Relaxed crystal structures

Eu3Ga2 (C2/c), relaxed in r2SCAN:
{"group": "C2/c", "cell": {"a": 8.522, "b": 8.351, "c": 8.433, "beta": 108.17}, "sites": [["Eu", "4e", 0, 0.1755, 0.25], ["Eu", "8f", 0.2034, 0.4627, 0.973], ["Ga", "8f", 0.094, 0.2112, 0.6618]]}

EuAuGa3 (I4mm), relaxed in r2SCAN:
{"group": "I4mm", "cell": {"a": 4.316, "c": 10.945}, "sites": [["Eu", "2a", 0, 0, 0], ["Au", "2a", 0, 0, 0.625], ["Ga", "2a", 0, 0, 0.3945], ["Ga", "4b", 0, 0.5, 0.2566]]}

CaAuGa3 (I4mm), relaxed in r2SCAN:
{"group": "I4mm", "cell": {"a": 4.156, "c": 11.449}, "sites": [["Ca", "2a", 0, 0, 0], ["Au", "2a", 0, 0, 0.6081], ["Ga", "2a", 0, 0, 0.3879], ["Ga", "4b", 0, 0.5, 0.2504]]}

CaZn2Ga2 (I4/mmm), relaxed in r2SCAN:
{"group": "I4/mmm", "cell": {"a": 4.188, "c": 10.724}, "sites": [["Ca", "2a", 0, 0, 0], ["Zn", "4d", 0, 0.5, 0.25], ["Ga", "4e", 0, 0, 0.3845]]}

CaAu2GaAs (I4mm), relaxed in r2SCAN:
{"group": "I4mm", "cell": {"a": 4.344, "c": 10.919}, "sites": [["Ca", "2a", 0, 0, 0], ["As", "2a", 0, 0, 0.6027], ["Ga", "2a", 0, 0, 0.3822], ["Au", "4b", 0, 0.5, 0.2603]]}

Ca2Au3Ga3Ge2 (P-4m2), relaxed in r2SCAN:
{"group": "P-4m2", "cell": {"a": 4.392, "c": 10.518}, "sites": [["Au", "1a", 0, 0, 0], ["Au", "1b", 0.5, 0.5, 0], ["Au", "1c", 0.5, 0.5, 0.5], ["Ga", "1d", 0, 0, 0.5], ["Ga", "2g", 0, 0.5, 0.1279], ["Ge", "2g", 0, 0.5, 0.3613], ["Ca", "2g", 0, 0.5, 0.7544]]}

ScAu2GaSi (I4mm), relaxed in r2SCAN:
{"group": "I4mm", "cell": {"a": 4.167, "c": 10.401}, "sites": [["Sc", "2a", 0, 0, 0], ["Si", "2a", 0, 0, 0.6108], ["Ga", "2a", 0, 0, 0.3897], ["Au", "4b", 0, 0.5, 0.2426]]}

La2Au3Ga5 (P4mm), relaxed in r2SCAN:
{"group": "P4mm", "cell": {"a": 4.432, "c": 10.527}, "sites": [["Au", "2c", 0.5, 0, 0], ["Ga", "1a", 0, 0, 0.1332], ["Au", "1a", 0, 0, 0.3743], ["Ga", "2c", 0.5, 0, 0.5006], ["Ga", "1b", 0.5, 0.5, 0.6364], ["Ga", "1b", 0.5, 0.5, 0.872], ["La", "1b", 0.5, 0.5, 0.247], ["La", "1a", 0, 0, 0.7475]]}
